Relaxed point defects in Pb5Zr2Ti3O15 (Pmm2)

Each is one defect in a periodic cell, named by the atoms that it adds and removes. Nearby atoms may have rearranged, and its site needn't be the most stable one. Unless it was free, the lattice is the bulk crystal's, which may come from another functional.

One interstitial C atom (CO75Pb25Ti15Zr10, charge +3, atomic moments summing to 0.7 μB), loosely relaxed in r2SCAN:
126
Lattice="7.9721 0 -4.3555 3.986 0 8.711 3.986 -19.749 0" pbc="T T T"
O 11.954 -17.654 -2.912
O 9.961 -15.6 -2.872
O 9.939 -11.76 -2.861
O 7.981 -2.066 -2.881
O 7.941 -13.7 -2.794
O 9.971 -7.957 -2.829
O 7.981 -6.043 -2.787
O 5.986 -0.016 -2.761
O 7.98 -9.839 -2.747
Zr 9.962 -17.73 -2.484
Ti 9.837 -13.71 -2.452
Ti 9.953 -9.863 -2.407
Ti 5.972 -6.053 -2.402
Ti 9.963 -6.05 -2.393
Zr 5.987 -2.086 -2.43
O 9.895 -13.726 -0.684
O 6.006 -13.674 -0.613
O 9.955 -9.92 -0.635
O 6.037 -9.836 -0.616
O 5.972 -6.036 -0.635
O 10.004 -6.029 -0.629
O 6.056 -17.832 -0.485
O 9.964 -17.471 -0.504
O 6.102 -2.06 -0.454
O 9.897 -2.011 -0.459
O 2.019 -1.881 -0.47
Pb 3.696 -15.858 -0.223
Pb 8.126 -15.815 -0.157
Pb 3.786 -11.589 -0.163
Pb 11.893 -15.725 -0.134
Pb 11.978 -11.723 -0.098
Pb 8.03 -11.645 -0.139
Pb 7.973 -0.262 -0.076
Pb 3.986 -7.929 -0.008
Pb 7.952 -7.926 0
Pb 4.013 -4.19 0.014
Pb 7.943 -4.153 0.011
Pb 3.782 -0.06 -0.049
Ti 5.631 -13.724 1.25
O 5.973 -15.559 1.418
O 3.871 -13.675 1.435
O 5.961 -11.796 1.387
O 7.985 -17.642 1.472
O 11.945 -17.417 1.497
O 9.894 -15.524 1.497
O 12.064 -13.724 1.481
O 9.977 -11.82 1.464
O 3.97 -9.871 1.542
O 7.992 -9.895 1.528
O 11.963 -9.911 1.514
O 5.991 -7.966 1.53
O 9.98 -7.975 1.518
O 2.009 -4.154 1.515
O 5.966 -4.164 1.543
O 7.981 -2.124 1.516
O 3.989 -2.044 1.502
O 5.98 -19.735 1.607
O 10.1 -19.742 1.617
O 3.991 -6.047 1.568
O 7.981 -6.041 1.607
O 10.013 -4.164 1.555
O 9.88 -0.004 1.553
Zr 13.908 -17.711 1.824
Zr 9.978 -17.719 1.883
Zr 5.974 -17.624 1.872
Ti 10.224 -13.699 1.929
O 7.933 -13.647 1.916
Ti 5.974 -9.921 1.889
Ti 9.952 -9.882 1.909
Zr 1.995 -2.087 1.927
Zr 5.97 -2.066 1.923
Zr 9.974 -2.091 1.94
Ti 5.982 -6.064 1.979
Ti 9.962 -6.061 1.963
C 7.403 -13.641 3.069
O 6.164 -13.669 3.322
O 10.183 -13.682 3.694
O 13.924 -13.694 3.721
O 5.99 -9.947 3.656
O 9.964 -9.902 3.677
O 5.963 -6.038 3.744
O 9.995 -6.044 3.728
O 13.987 -17.59 3.823
O 9.918 -17.591 3.863
O 6.016 -17.542 3.858
O 6.025 -2 3.898
O 9.94 -2.02 3.905
Pb 8.076 -15.907 4.33
Pb 11.918 -15.682 4.291
Pb 11.921 -11.781 4.31
Pb 7.975 -7.952 4.331
Pb 3.977 -7.947 4.314
Pb 11.973 -7.947 4.33
Pb 7.971 -4.169 4.347
Pb 7.96 -0.184 4.302
Pb 3.995 -0.095 4.337
Pb 8.101 -11.593 4.435
Pb 3.969 -4.22 4.351
Pb 11.938 -4.199 4.354
O 11.967 -17.634 5.833
O 6.02 -11.789 5.81
O 5.978 -7.981 5.833
O 3.985 -1.993 5.843
O 7.98 -17.738 5.861
O 6.156 -15.556 5.894
O 9.934 -15.596 5.917
O 10.016 -11.755 5.88
O 9.972 -7.954 5.865
O 3.995 -6.069 5.908
O 7.972 -6.051 5.916
O 5.961 -4.161 5.911
O 9.975 -4.164 5.877
O 7.977 -2.081 5.871
O 6.028 -0.018 5.869
O 8.042 -13.599 5.99
O 7.996 -9.856 5.952
Zr 9.995 -17.735 6.261
Ti 6.058 -13.711 6.326
Ti 9.924 -13.711 6.276
Ti 5.935 -9.873 6.255
Ti 10.017 -9.832 6.336
Ti 5.977 -6.068 6.299
Zr 5.974 -2.097 6.268
O 5.965 -9.878 8.026
O 5.976 -6.075 8.063
Pb 4.018 -0.086 8.691

One interstitial Co atom (CoO75Pb25Ti15Zr10, charge +3, atomic moments summing to 1.9 μB), loosely relaxed in r2SCAN:
126
Lattice="7.9721 0 -4.3555 3.986 0 8.711 3.986 -19.749 0" pbc="T T T"
O 9.905 -15.566 -2.862
O 7.927 -2.114 -2.856
O 9.91 -19.744 -2.818
O 11.881 -17.585 -2.795
O 7.952 -13.681 -2.789
O 9.955 -11.771 -2.828
O 7.97 -9.862 -2.763
O 9.955 -7.964 -2.83
O 7.975 -6.025 -2.782
Zr 9.877 -17.657 -2.48
Zr 5.936 -2.101 -2.48
Ti 9.958 -13.673 -2.41
Ti 9.96 -9.864 -2.389
Ti 5.97 -6.075 -2.406
Ti 9.974 -6.064 -2.415
O 6.013 -13.684 -0.603
O 9.937 -13.703 -0.642
O 5.981 -9.855 -0.616
O 9.976 -9.854 -0.626
O 5.957 -6.044 -0.638
O 9.98 -6.026 -0.642
O 10.076 -1.973 -0.552
O 9.732 -17.652 -0.499
O 5.996 -17.632 -0.508
O 2.199 -2.08 -0.451
O 5.746 -2.025 -0.493
Pb 7.982 -15.466 -0.093
Pb 12.054 -15.484 -0.075
Pb 3.981 -4.333 -0.114
Pb 8.041 -4.27 -0.051
Pb 4.024 -0.182 -0.141
Pb 8.161 -0.094 -0.086
Pb 3.879 -15.564 -0.039
Pb 3.968 -11.752 -0.009
Pb 7.969 -11.73 -0.025
Pb 11.967 -11.725 -0.024
Pb 3.981 -8.019 -0.015
Pb 7.969 -7.997 -0.008
O 12.052 -17.566 1.322
O 8.014 -2.15 1.341
O 6 -15.578 1.499
O 9.971 -15.572 1.468
O 7.984 -13.678 1.539
O 11.975 -13.697 1.544
O 5.973 -11.77 1.503
O 9.988 -11.767 1.496
O 5.993 -7.967 1.523
O 9.962 -7.958 1.528
O 2.048 -4.162 1.521
O 5.931 -4.164 1.498
O 9.989 -4.17 1.508
O 1.803 0 1.479
O 6.206 -0.002 1.454
Zr 5.907 -17.707 1.638
Zr 10.062 -17.697 1.612
O 3.973 -13.698 1.576
O 3.983 -9.868 1.589
O 7.979 -9.87 1.583
O 11.961 -9.858 1.578
O 3.987 -6.083 1.56
O 7.974 -6.026 1.564
O 9.857 -0.013 1.578
O 4.001 -1.725 1.699
O 7.987 -17.788 1.791
Zr 1.954 -2.091 1.762
Zr 6.03 -2.108 1.751
Zr 14.002 -17.681 1.855
Ti 5.964 -13.694 1.883
Ti 9.964 -13.682 1.883
Ti 5.967 -6.068 1.939
Zr 9.969 -2.087 1.919
Ti 5.976 -9.875 1.951
Ti 9.961 -9.872 1.955
Ti 9.964 -6.068 1.963
Co 8 -17.782 3.717
O 6.179 -17.723 3.75
O 9.822 -17.719 3.728
O 6.031 -13.704 3.673
O 9.928 -13.698 3.669
O 13.939 -13.69 3.735
O 5.987 -9.872 3.718
O 9.965 -9.875 3.72
O 5.964 -6.033 3.708
O 9.984 -6.027 3.729
O 14.111 -17.698 3.812
O 5.934 -1.965 3.787
O 9.98 -2.015 3.873
Pb 4.014 -0.673 4.008
Pb 11.901 -15.513 4.307
Pb 7.984 -15.143 4.29
Pb 7.97 -11.659 4.343
Pb 3.981 -7.996 4.34
Pb 7.955 -7.984 4.348
Pb 11.951 -7.996 4.35
Pb 3.995 -4.297 4.323
Pb 7.936 -4.226 4.324
Pb 11.89 -4.245 4.337
Pb 7.878 -0.087 4.28
Pb 11.748 -0.017 4.292
Pb 11.939 -11.738 4.352
O 8.008 -17.703 5.626
O 11.909 -17.613 5.645
O 7.952 -2.114 5.717
O 9.945 -15.557 5.859
O 6.045 -15.549 5.853
O 7.98 -13.614 5.939
O 5.969 -11.762 5.883
O 9.974 -11.761 5.893
O 7.972 -9.855 5.948
O 5.983 -7.962 5.881
O 9.97 -7.963 5.875
O 3.992 -6.057 5.935
O 7.968 -6.047 5.922
O 5.988 -4.163 5.872
O 9.937 -4.173 5.867
O 4.008 -2.074 5.851
O 6.126 -0.015 5.972
Zr 9.974 -17.693 6.226
Ti 5.953 -13.661 6.329
Ti 9.986 -13.666 6.345
Ti 5.966 -9.865 6.33
Ti 9.966 -9.868 6.334
Ti 5.971 -6.067 6.313
Zr 6.008 -2.08 6.298
O 5.97 -9.866 8.092
O 6 -6.034 8.081

One interstitial Co atom (CoO75Pb25Ti15Zr10, charge +1), loosely relaxed in r2SCAN:
126
Lattice="7.9721 0 -4.3555 3.986 0 8.711 3.986 -19.749 0" pbc="T T T"
O 9.96 -7.953 -2.853
O 7.94 -2.178 -2.888
O 9.935 -19.73 -2.828
O 11.89 -17.648 -2.828
O 9.939 -15.577 -2.85
O 7.963 -13.679 -2.79
O 9.955 -11.758 -2.835
O 7.971 -9.838 -2.776
O 7.974 -6.024 -2.796
Zr 5.964 -2.055 -2.501
Zr 9.888 -17.656 -2.434
Ti 9.942 -13.682 -2.431
Ti 9.958 -9.857 -2.403
Ti 5.965 -6.059 -2.41
Ti 9.97 -6.049 -2.429
O 9.946 -13.708 -0.658
O 9.977 -6.025 -0.658
O 6.036 -13.68 -0.588
O 5.983 -9.84 -0.636
O 9.968 -9.833 -0.643
O 5.963 -6.054 -0.647
O 5.824 -17.658 -0.533
O 9.832 -17.663 -0.479
O 2.188 -2.079 -0.456
O 5.824 -1.98 -0.507
O 9.988 -2.017 -0.54
Pb 3.904 -15.643 -0.061
Pb 12.035 -15.515 -0.071
Pb 11.992 -11.743 -0.054
Pb 3.97 -4.24 -0.074
Pb 8.03 -4.216 -0.054
Pb 4.064 -0.204 -0.101
Pb 8.092 -0.07 -0.058
Pb 8.001 -15.495 -0.028
Pb 3.945 -11.751 -0.033
Pb 7.971 -11.753 -0.034
Pb 3.98 -7.983 -0.031
Pb 7.968 -7.981 -0.03
O 12.035 -17.604 1.376
O 8 -2.128 1.369
O 5.859 -19.745 1.52
O 5.962 -15.573 1.492
O 9.996 -15.56 1.483
O 3.96 -13.665 1.535
O 11.982 -13.674 1.511
O 5.977 -11.756 1.47
O 9.982 -11.756 1.471
O 5.991 -7.962 1.505
O 9.965 -7.952 1.509
O 3.992 -6.072 1.548
O 7.972 -6.038 1.547
O 2.049 -4.161 1.505
O 5.955 -4.16 1.492
O 9.958 -4.171 1.489
O 6.127 -0.007 1.514
O 7.992 -13.69 1.556
O 3.984 -9.856 1.571
O 7.978 -9.864 1.554
O 11.96 -9.845 1.563
O 4.005 -1.869 1.63
O 9.917 -0.022 1.551
O 7.988 -17.675 1.694
Zr 5.938 -17.69 1.77
Zr 10.042 -17.686 1.75
Zr 14.013 -17.666 1.792
Zr 1.949 -2.068 1.806
Zr 6.025 -2.104 1.834
Ti 5.917 -13.678 1.853
Ti 10.007 -13.663 1.879
Ti 5.974 -9.867 1.928
Ti 9.961 -9.865 1.931
Ti 5.971 -6.059 1.93
Ti 9.954 -6.058 1.947
Zr 9.966 -2.077 1.928
O 5.925 -13.665 3.635
Co 7.997 -17.696 3.654
O 10.047 -13.663 3.657
O 13.89 -13.672 3.739
O 5.995 -9.88 3.695
O 9.954 -9.878 3.695
O 5.969 -6.042 3.695
O 9.97 -6.029 3.711
O 6.06 -17.678 3.788
O 9.936 -17.686 3.781
O 14.175 -17.686 3.767
O 6.03 -2 3.83
O 9.911 -2.096 3.877
Pb 3.98 -0.526 4.071
Pb 7.97 -15.166 4.152
Pb 15.815 -19.561 4.265
Pb 11.877 -15.524 4.312
Pb 11.934 -11.765 4.339
Pb 3.983 -7.968 4.328
Pb 7.962 -7.968 4.332
Pb 11.951 -7.973 4.337
Pb 3.983 -4.229 4.339
Pb 7.96 -4.159 4.33
Pb 11.896 -4.185 4.335
Pb 7.856 -0.061 4.298
Pb 7.972 -11.684 4.352
O 8.003 -17.692 5.578
O 11.921 -17.631 5.719
O 6.033 -15.531 5.849
O 7.96 -2.097 5.787
O 9.947 -15.538 5.868
O 5.96 -11.751 5.859
O 9.992 -11.755 5.882
O 7.973 -9.862 5.923
O 5.981 -7.958 5.857
O 9.969 -7.958 5.852
O 7.971 -6.065 5.913
O 3.99 -6.041 5.917
O 6.01 -4.165 5.87
O 9.929 -4.169 5.875
O 3.998 -2.181 5.906
O 6.062 -0.017 5.942
O 7.979 -13.566 6.05
Zr 9.943 -17.675 6.193
Ti 5.983 -13.66 6.334
Ti 5.957 -9.857 6.311
Ti 9.975 -9.86 6.316
Ti 5.985 -6.053 6.301
Zr 5.993 -2.071 6.298
Ti 9.952 -13.669 6.36
O 5.976 -9.853 8.071
O 6.008 -6.036 8.067

One interstitial Co atom (CoO75Pb25Ti15Zr10, charge +2, atomic moments summing to 1 μB), loosely relaxed in r2SCAN:
126
Lattice="7.9721 0 -4.3555 3.986 0 8.711 3.986 -19.749 0" pbc="T T T"
O 9.925 -15.572 -2.861
O 7.936 -2.157 -2.892
O 9.93 -19.736 -2.83
O 11.885 -17.627 -2.824
O 7.959 -13.673 -2.792
O 9.955 -11.758 -2.832
O 7.97 -9.843 -2.771
O 9.957 -7.954 -2.843
O 7.975 -6.019 -2.789
Zr 9.882 -17.654 -2.462
Zr 5.957 -2.078 -2.491
Ti 9.947 -13.669 -2.428
Ti 9.959 -9.855 -2.398
Ti 5.967 -6.064 -2.408
Ti 9.971 -6.054 -2.425
O 9.939 -13.701 -0.658
O 9.981 -6.023 -0.652
O 6.024 -13.672 -0.59
O 5.985 -9.84 -0.626
O 9.969 -9.838 -0.637
O 5.96 -6.052 -0.643
O 5.902 -17.661 -0.523
O 9.786 -17.659 -0.494
O 2.192 -2.07 -0.454
O 5.806 -1.988 -0.501
O 10.009 -2.02 -0.545
Pb 3.878 -15.597 -0.064
Pb 8.003 -15.463 -0.051
Pb 12.042 -15.481 -0.077
Pb 3.974 -4.285 -0.091
Pb 8.044 -4.238 -0.057
Pb 4.052 -0.21 -0.111
Pb 8.12 -0.113 -0.084
Pb 3.955 -11.738 -0.025
Pb 7.974 -11.731 -0.031
Pb 11.985 -11.727 -0.046
Pb 3.983 -7.992 -0.022
Pb 7.969 -7.979 -0.02
O 12.047 -17.577 1.331
O 8.003 -2.14 1.353
O 5.813 -19.747 1.505
O 5.97 -15.569 1.49
O 9.991 -15.558 1.467
O 3.964 -13.673 1.547
O 7.99 -13.679 1.547
O 11.977 -13.671 1.522
O 5.975 -11.754 1.478
O 9.983 -11.755 1.479
O 5.994 -7.961 1.514
O 9.964 -7.952 1.519
O 2.053 -4.162 1.505
O 5.942 -4.162 1.492
O 9.968 -4.174 1.498
O 6.176 -0.002 1.492
O 3.985 -9.856 1.579
O 7.979 -9.862 1.568
O 11.96 -9.846 1.572
O 3.992 -6.076 1.552
O 7.973 -6.03 1.555
O 9.886 -0.02 1.557
Zr 5.925 -17.69 1.688
O 7.99 -17.719 1.73
Zr 10.059 -17.69 1.668
O 4.005 -1.806 1.656
Zr 14.009 -17.67 1.814
Zr 1.955 -2.08 1.788
Zr 6.024 -2.11 1.803
Ti 5.932 -13.675 1.857
Ti 9.989 -13.661 1.881
Ti 5.976 -9.865 1.937
Ti 9.961 -9.863 1.943
Ti 5.971 -6.06 1.935
Zr 9.959 -2.088 1.929
Ti 9.956 -6.061 1.959
O 5.962 -13.657 3.644
Co 8.005 -17.716 3.684
O 9.868 -17.685 3.741
O 10.002 -13.655 3.661
O 13.911 -13.677 3.744
O 5.991 -9.874 3.705
O 9.958 -9.874 3.708
O 5.965 -6.036 3.703
O 9.971 -6.027 3.723
O 6.143 -17.684 3.754
O 14.139 -17.687 3.779
O 6.006 -2.009 3.815
O 9.924 -2.064 3.876
Pb 3.997 -0.634 4.038
Pb 7.968 -15.102 4.206
Pb 15.779 -19.642 4.287
Pb 11.888 -15.512 4.311
Pb 11.926 -11.747 4.345
Pb 3.982 -7.979 4.336
Pb 7.959 -7.96 4.34
Pb 11.952 -7.979 4.343
Pb 3.987 -4.271 4.331
Pb 7.946 -4.18 4.328
Pb 11.889 -4.215 4.336
Pb 7.869 -0.096 4.281
Pb 7.968 -11.64 4.351
O 8.007 -17.69 5.602
O 11.914 -17.626 5.677
O 7.959 -2.094 5.768
O 6.035 -15.527 5.85
O 9.952 -15.54 5.873
O 9.984 -11.751 5.89
O 5.964 -11.748 5.872
O 7.973 -9.851 5.935
O 5.98 -7.957 5.868
O 9.971 -7.956 5.86
O 7.968 -6.058 5.921
O 3.991 -6.044 5.927
O 6.005 -4.165 5.881
O 9.93 -4.169 5.874
O 3.999 -2.141 5.886
O 6.082 -0.016 5.947
O 7.978 -13.583 6.003
Zr 9.956 -17.679 6.207
Ti 5.964 -13.655 6.338
Ti 5.958 -9.855 6.324
Ti 9.974 -9.858 6.325
Ti 5.981 -6.057 6.312
Zr 6.003 -2.079 6.3
Ti 9.969 -13.665 6.359
O 5.974 -9.852 8.084
O 6.01 -6.037 8.079

One interstitial Co atom (CoO75Pb25Ti15Zr10, charge +4, atomic moments summing to 2.9 μB), relaxed in r2SCAN:
126
Lattice="7.9721 0 -4.3555 3.986 0 8.711 3.986 -19.749 0" pbc="T T T"
O 9.897 -15.562 -2.869
O 7.927 -2.099 -2.862
O 7.948 -13.686 -2.78
O 9.955 -11.771 -2.825
O 7.969 -9.865 -2.759
O 9.953 -7.965 -2.823
O 7.974 -6.024 -2.775
O 5.934 -0.001 -2.825
O 11.89 -17.556 -2.749
Zr 9.878 -17.664 -2.528
Zr 5.934 -2.116 -2.476
Ti 9.962 -13.663 -2.411
Ti 9.96 -9.862 -2.385
Ti 5.971 -6.081 -2.398
Ti 9.972 -6.068 -2.411
O 6.007 -13.682 -0.602
O 9.943 -13.702 -0.639
O 5.982 -9.857 -0.61
O 9.976 -9.857 -0.621
O 5.958 -6.046 -0.629
O 9.981 -6.029 -0.637
O 9.703 -17.658 -0.523
O 6.038 -17.646 -0.509
O 2.186 -2.058 -0.453
O 5.747 -2.023 -0.488
O 10.071 -1.959 -0.546
Pb 4.002 -0.23 -0.15
Pb 7.991 -15.399 -0.121
Pb 12.065 -15.443 -0.087
Pb 3.982 -4.351 -0.109
Pb 8.045 -4.294 -0.054
Pb 8.172 -0.133 -0.1
Pb 3.859 -15.506 -0.043
Pb 3.976 -11.732 -0.007
Pb 7.973 -11.702 -0.026
Pb 11.966 -11.709 -0.023
Pb 3.983 -8.021 -0.009
Pb 7.971 -8 -0.003
O 12.057 -17.554 1.325
O 8.012 -2.144 1.336
O 5.783 -19.745 1.479
O 10.203 -19.745 1.456
Zr 10.062 -17.694 1.504
O 6.017 -15.574 1.497
O 9.963 -15.573 1.46
O 7.987 -13.662 1.532
O 11.978 -13.703 1.546
O 5.971 -11.768 1.508
O 9.996 -11.767 1.502
O 5.997 -7.968 1.531
O 9.963 -7.959 1.538
O 2.048 -4.163 1.529
O 5.934 -4.165 1.504
O 9.991 -4.171 1.508
Zr 5.895 -17.696 1.563
O 3.975 -13.704 1.579
O 3.983 -9.866 1.595
O 7.981 -9.874 1.594
O 11.963 -9.857 1.586
O 3.988 -6.084 1.564
O 7.976 -6.026 1.567
O 9.854 -0.006 1.579
Zr 6.026 -2.112 1.741
O 3.998 -1.733 1.699
O 7.985 -17.802 1.845
Zr 1.958 -2.104 1.762
Zr 13.997 -17.68 1.893
Ti 5.977 -13.688 1.88
Ti 9.958 -13.677 1.884
Ti 5.969 -6.071 1.942
Zr 9.966 -2.098 1.914
Ti 5.977 -9.873 1.961
Ti 9.965 -9.87 1.966
Ti 9.965 -6.071 1.966
Co 8.002 -17.78 3.72
O 6.249 -17.731 3.744
O 9.751 -17.728 3.709
O 6.041 -13.701 3.674
O 9.916 -13.694 3.672
O 13.944 -13.697 3.739
O 5.986 -9.87 3.729
O 9.97 -9.877 3.731
O 5.965 -6.034 3.713
O 9.985 -6.021 3.734
O 14.103 -17.683 3.838
O 5.938 -1.956 3.788
O 9.987 -2.017 3.871
Pb 4.017 -0.688 3.987
Pb 11.905 -15.482 4.303
Pb 7.983 -15.128 4.285
Pb 7.968 -11.64 4.339
Pb 3.982 -8.006 4.343
Pb 3.996 -4.324 4.309
Pb 11.878 -4.275 4.328
Pb 7.934 -4.247 4.322
Pb 7.869 -0.13 4.261
Pb 11.745 -0.099 4.296
Pb 11.936 -11.724 4.353
Pb 7.952 -7.983 4.354
Pb 11.952 -8.003 4.351
O 8.006 -17.717 5.615
O 11.893 -17.611 5.619
O 7.951 -2.101 5.717
O 4.007 -2.056 5.838
O 6.059 -15.555 5.853
O 9.931 -15.565 5.859
O 7.978 -13.617 5.933
O 5.969 -11.763 5.893
O 9.97 -11.762 5.9
O 5.984 -7.962 5.891
O 9.97 -7.962 5.883
O 3.992 -6.056 5.938
O 7.967 -6.045 5.931
O 5.985 -4.163 5.878
O 9.94 -4.174 5.871
O 7.971 -9.854 5.957
O 6.12 -0.01 5.962
Zr 9.982 -17.691 6.231
Ti 5.947 -13.656 6.331
Ti 9.988 -13.659 6.345
Ti 5.966 -9.864 6.34
Ti 9.964 -9.866 6.339
Ti 5.971 -6.071 6.323
Zr 6.005 -2.093 6.29
O 5.967 -9.867 8.102
O 5.998 -6.036 8.092

One interstitial N atom (NO75Pb25Ti15Zr10, charge -3), relaxed in r2SCAN:
126
Lattice="7.9721 0 -4.3555 3.986 0 8.711 3.986 -19.749 0" pbc="T T T"
Pb 11.911 -19.63 -4.344
O 9.942 -11.757 -2.915
O 9.96 -7.98 -2.91
O 12.007 -17.625 -2.836
O 9.995 -15.585 -2.785
O 7.986 -13.679 -2.849
O 7.974 -9.866 -2.847
O 7.968 -6.095 -2.801
O 7.941 -2.357 -2.776
O 6.144 -0.016 -2.763
Ti 9.961 -9.868 -2.46
Zr 9.981 -17.707 -2.426
Ti 9.971 -13.668 -2.445
Ti 5.977 -6.06 -2.426
Ti 9.937 -6.062 -2.428
Zr 5.963 -2.049 -2.426
O 6.008 -13.645 -0.678
O 9.963 -13.605 -0.685
O 5.989 -9.879 -0.711
O 9.961 -9.877 -0.699
O 5.976 -6.111 -0.663
O 9.964 -6.112 -0.666
O 1.973 -2.137 -0.468
O 9.844 -17.824 -0.416
O 6.19 -17.731 -0.392
O 5.987 -1.969 -0.427
O 9.991 -1.987 -0.443
Pb 3.919 -0.168 -0.171
Pb 3.993 -11.779 -0.061
Pb 7.975 -11.762 -0.057
Pb 11.963 -11.78 -0.053
Pb 3.976 -7.951 -0.063
Pb 7.961 -7.955 -0.053
Pb 12.024 -19.547 -0.04
Pb 11.996 -15.638 0.003
Pb 7.972 -15.464 -0.019
Pb 7.963 -4.158 0.009
Pb 3.929 -4.126 0.007
Pb 3.972 -15.675 0.05
O 10.147 -15.515 1.397
O 10.009 -4.214 1.446
O 11.943 -17.556 1.457
O 5.819 -15.522 1.457
O 7.981 -13.664 1.514
O 3.957 -13.604 1.538
O 12.005 -13.613 1.524
O 5.979 -11.765 1.456
O 9.983 -11.768 1.473
O 3.987 -9.876 1.526
O 7.98 -9.879 1.532
O 11.971 -9.879 1.525
O 5.988 -7.987 1.462
O 9.973 -7.982 1.47
O 3.978 -6.114 1.531
O 7.973 -6.072 1.524
O 2.021 -4.202 1.541
O 5.937 -4.196 1.5
O 3.973 -2.212 1.511
O 7.99 -2.456 1.627
O 1.583 -0.087 1.565
O 9.756 -0.007 1.746
N 8.037 -19.024 1.831
Zr 9.751 -17.732 1.832
O 6.606 -0.06 1.785
Zr 6.249 -17.751 1.861
Ti 5.96 -13.703 1.91
Ti 10.001 -13.707 1.897
Ti 5.977 -9.876 1.907
Ti 9.969 -9.876 1.91
Ti 5.953 -6.055 1.914
Ti 9.975 -6.057 1.9
Zr 1.953 -2.066 1.931
Zr 9.963 -2.05 1.914
Zr 6.004 -2.03 1.867
Zr 13.939 -17.681 1.951
O 7.996 -16.58 1.983
O 9.962 -13.751 3.667
O 6.031 -13.699 3.677
O 13.943 -13.682 3.699
O 5.989 -9.883 3.667
O 9.977 -9.874 3.669
O 5.966 -6.096 3.675
O 9.972 -6.054 3.666
O 6.082 -17.83 3.893
O 9.996 -17.835 3.877
O 13.948 -17.647 3.922
O 10.016 -2.208 3.896
O 5.972 -1.938 3.873
Pb 7.941 -19.651 4.062
Pb 11.672 -19.643 4.071
Pb 7.974 -15.642 4.314
Pb 7.969 -11.796 4.301
Pb 11.96 -11.789 4.293
Pb 3.993 -7.949 4.294
Pb 7.973 -7.946 4.291
Pb 11.955 -7.939 4.293
Pb 3.986 -4.119 4.35
Pb 8.021 -4.087 4.326
Pb 11.907 -4.05 4.305
Pb 11.966 -15.631 4.36
O 11.985 -17.599 5.847
O 6.013 -11.771 5.818
O 9.989 -11.784 5.799
O 5.99 -7.98 5.808
O 9.968 -7.979 5.802
O 5.989 -4.182 5.822
O 5.948 -15.571 5.885
O 10.024 -15.596 5.904
O 7.992 -13.645 5.937
O 7.988 -9.878 5.863
O 4.001 -6.094 5.867
O 7.973 -6.104 5.878
O 9.927 -4.201 5.903
O 7.973 -2.241 5.881
O 10.048 -19.745 6.023
O 7.991 -17.594 6.015
O 3.983 -2.294 5.95
Ti 5.985 -9.871 6.249
Ti 9.967 -9.875 6.239
Zr 9.994 -17.704 6.326
Ti 5.994 -13.689 6.293
Ti 9.954 -13.7 6.273
Ti 5.996 -6.046 6.254
Zr 5.967 -2.042 6.257
O 5.989 -9.868 8.008
O 6.002 -6.071 8.018
